Relaxed crystal structures

Li2MgZrO4 (Imm2), relaxed in r2SCAN:
{"group": "Imm2", "cell": {"a": 4.199, "b": 12.584, "c": 9.056}, "sites": [["Li", "2a", 0, 0, 0], ["Li", "2b", 0, 0.5, 0.2864], ["Li", "4d", 0, 0.1668, 0.2198], ["Li", "4d", 0, 0.3374, -0.0006], ["Mg", "2a", 0, 0, 0.4995], ["Mg", "4d", 0, 0.329, 0.4999], ["Zr", "2b", 0, 0.5, 0.7468], ["Zr", "4d", 0, 0.1665, 0.7526], ["O", "2a", 0, 0, 0.2573], ["O", "2a", 0, 0, 0.7446], ["O", "2b", 0, 0.5, 0.5143], ["O", "2b", 0, 0.5, 0.9731], ["O", "4d", 0, 0.1637, 0.5261], ["O", "4d", 0, 0.1696, 0.9849], ["O", "4d", 0, 0.3322, 0.2694], ["O", "4d", 0, 0.3332, 0.7308]]}
